Relaxed surfaces of TaBeB (P63/mmc)

Miller indices refer to the conventional cell with roughly a = 3.3 Å, c = 6.3 Å. A slab's termination, or an adsorbate's site, needn't be the most stable one. Unless it was free, the lattice is the bulk crystal's, which may come from another functional.

A (10-12) slab (10 B, 10 Be and 10 Ta atoms), relaxed in r2SCAN:
30
Lattice="3.2435 0 0 0 8.5912 0 0 0 24.1091" pbc="T T F"
Be 1.622 0.638 7.313
B 0 5.101 7.573
Ta 0 2.414 7.92
Be 1.622 4.265 7.928
Ta 1.622 6.684 7.922
B 0 8.574 8.052
B 1.622 3.07 9.532
Be 0 7.389 9.578
Ta 1.622 0.64 9.898
Ta 0 4.913 9.939
Be 0 2.465 10.301
B 1.622 6.745 10.265
B 0 1.241 11.711
Be 1.622 5.545 11.714
Ta 1.622 3.081 12.055
Ta 0 7.376 12.055
Be 1.622 0.616 12.396
B 0 4.92 12.398
Be 0 3.696 13.808
B 1.622 8.008 13.844
Ta 0 1.248 14.17
Ta 1.622 5.521 14.211
Be 0 7.364 14.531
B 1.622 3.091 14.577
B 0 6.179 16.057
Be 1.622 1.896 16.182
Ta 0 3.748 16.189
Ta 1.622 8.069 16.187
B 0 1.06 16.537
Be 1.622 5.524 16.797

A (0001) slab (4 B, 4 Be and 4 Ta atoms), relaxed in r2SCAN with the first 6 atoms held:
12
Lattice="3.2435 0 0 -1.6218 2.809 0 0 0 26.2747" pbc="T T F"
B 1.622 0.936 10.7
Be 0 1.873 10.7
Ta 0 0 12.325
Be 1.622 0.936 13.95
B 0 1.873 13.95
Ta 0 0 15.575
Be 1.622 0.936 7.344
B 0 1.873 7.765
Ta 0 0 9.014
B 1.622 0.936 17.234
Be 0 1.873 17.21
Ta 0 0 18.75

A (11-24) slab (18 B, 18 Be and 18 Ta atoms), relaxed in r2SCAN:
54
Lattice="5.618 0 0 0 9.1831 0 0 0 24.0831" pbc="T T F"
Be 4.64 0.017 7.374
Be 0.978 4.608 7.374
B 0.88 0.142 7.515
B 4.738 4.733 7.515
Ta 0.038 2.227 7.602
Ta 5.58 6.819 7.602
Be 3.697 3.433 8.38
Be 1.921 8.025 8.38
Ta 2.744 1.144 8.633
B 1.816 3.411 8.576
Ta 2.874 5.736 8.633
B 3.802 8.003 8.576
B 4.667 2.311 9.705
B 0.951 6.902 9.705
Ta 5.61 0.004 9.767
Be 0.925 2.309 9.795
Ta 0.008 4.596 9.767
Be 4.693 6.901 9.795
B 1.879 1.147 10.89
Be 3.746 1.168 10.894
Ta 2.811 3.465 10.859
B 3.739 5.739 10.89
Be 1.872 5.759 10.894
Ta 2.807 8.057 10.859
Be 0.938 0.014 12.042
B 4.684 0.014 12.042
Ta 0 2.309 12.042
B 0.934 4.605 12.042
Be 4.68 4.605 12.042
Ta 0 6.901 12.042
Ta 2.807 1.153 13.224
Be 1.872 3.451 13.189
B 3.739 3.471 13.193
Ta 2.811 5.745 13.224
Be 3.746 8.043 13.189
B 1.879 8.063 13.193
Ta 5.61 0.023 14.316
Be 4.693 2.309 14.289
Ta 0.008 4.614 14.316
Be 0.925 6.901 14.289
B 0.951 2.308 14.378
B 4.667 6.9 14.378
Ta 2.874 3.475 15.45
Ta 2.744 8.066 15.45
B 3.802 1.208 15.508
B 1.816 5.799 15.508
Be 1.921 1.186 15.703
Be 3.697 5.777 15.703
Ta 5.58 2.391 16.481
Ta 0.038 6.983 16.481
B 4.738 4.477 16.569
B 0.88 9.068 16.569
Be 4.64 0.01 16.709
Be 0.978 4.602 16.709

A (10-13) slab (24 B, 24 Be and 24 Ta atoms), relaxed in r2SCAN:
72
Lattice="3.2435 0 0 0 21.2848 0 0 0 25.1934" pbc="T T F"
Ta 0 1.798 7.669
B 0 4.546 7.773
B 1.622 15.399 7.834
Be 1.622 3.652 7.942
Be 0 14.345 8.054
Be 0 19.414 8.236
Be 1.622 8.67 8.346
Ta 0 16.797 8.342
Ta 1.622 6.051 8.44
B 0 7.888 8.932
B 1.622 18.634 8.883
Ta 1.622 21.114 9.214
B 1.622 2.242 9.318
Ta 0 10.32 9.269
B 0 12.923 9.396
Be 1.622 12.107 9.653
Be 0 1.499 9.957
Ta 1.622 14.574 9.979
Ta 0 3.947 10.064
Be 1.622 17.132 10.124
Be 0 6.447 10.206
B 0 16.357 10.677
B 1.622 5.679 10.751
Ta 0 18.866 10.805
Ta 1.622 8.187 10.888
B 0 -0.002 11.039
B 1.622 10.649 10.994
Be 0 9.906 11.63
Be 1.622 20.552 11.587
Ta 0 12.394 11.705
Ta 1.622 1.752 11.771
Be 1.622 4.224 11.943
Be 0 14.874 11.855
B 1.622 14.115 12.409
B 0 3.481 12.485
Ta 1.622 16.603 12.547
Ta 0 5.949 12.646
B 1.622 19.071 12.709
B 0 8.437 12.784
Be 1.622 7.677 13.339
Be 0 18.327 13.25
Ta 0 20.8 13.422
Ta 1.622 10.158 13.488
Be 0 1.999 13.606
Be 1.622 12.645 13.563
B 1.622 1.269 14.155
B 0 11.903 14.199
Ta 0 14.364 14.306
Ta 1.622 3.686 14.389
B 0 16.873 14.442
B 1.622 6.195 14.517
Be 1.622 16.105 14.988
Be 0 5.42 15.07
Ta 1.622 18.605 15.13
Ta 0 7.978 15.215
Be 1.622 21.052 15.237
Be 0 10.445 15.541
B 1.622 9.628 15.798
Ta 1.622 12.232 15.924
B 0 20.31 15.876
Ta 0 1.438 15.979
B 0 3.918 16.311
B 1.622 14.663 16.261
Be 0 13.882 16.847
Ta 0 16.501 16.753
Ta 1.622 5.754 16.851
Be 1.622 3.138 16.957
Be 1.622 8.206 17.139
Be 0 18.899 17.252
B 0 7.153 17.36
B 1.622 18.005 17.421
Ta 1.622 20.754 17.525

A (20-23) slab (18 B, 18 Be and 18 Ta atoms), relaxed in r2SCAN with the first 22 atoms held:
54
Lattice="3.2435 0 0 1.6218 15.4921 0 0 0 25.1139" pbc="T T F"
Ta 1.622 15.163 10.495
Be 1.622 1.544 10.593
B 1.622 9.035 10.986
Ta 3.244 10.908 11.084
B 1.622 12.781 11.182
Be 3.244 4.78 11.575
Ta 1.622 6.653 11.673
Be 3.244 8.526 11.771
B 1.622 0.525 12.164
Ta 3.244 2.398 12.262
B 1.622 4.271 12.361
Be 1.622 11.762 12.753
Be 3.244 0.016 12.95
Ta 3.244 13.635 12.852
B 3.244 7.507 13.343
Ta 1.622 9.38 13.441
B 3.244 11.253 13.539
Be 1.622 3.252 13.932
Ta 3.244 5.125 14.03
Be 1.622 6.998 14.128
B 1.622 14.489 14.521
Ta 1.622 0.87 14.619
B 1.622 3.886 7.551
Ta 3.243 5.557 7.666
B 1.622 7.26 7.8
Be 1.622 14.846 7.928
Be 3.243 3.081 8
Ta 1.622 1.196 8.241
B 3.244 10.813 8.719
B 3.243 14.305 8.746
Ta 1.622 12.401 8.856
Be 1.622 10.015 9.192
Be 1.622 6.272 9.315
Ta 3.243 8.111 9.316
B 3.243 2.046 9.751
Ta 1.622 3.917 9.92
B 3.243 5.769 10.023
Be 3.244 13.314 10.402
B 3.244 2.764 14.77
Be 3.244 10.233 15.083
Ta 1.622 12.088 15.237
Be 3.244 13.956 15.308
Ta 3.244 7.902 15.704
B 1.622 6.029 15.811
B 1.622 9.707 15.917
Ta 1.622 3.651 16.265
Be 3.244 1.793 16.518
Be 3.243 5.495 16.634
Ta 1.622 14.883 16.848
B 1.622 1 16.985
B 3.244 12.969 16.975
Ta 3.244 10.576 17.436
Be 1.622 8.643 17.577
Be 1.622 12.426 17.783
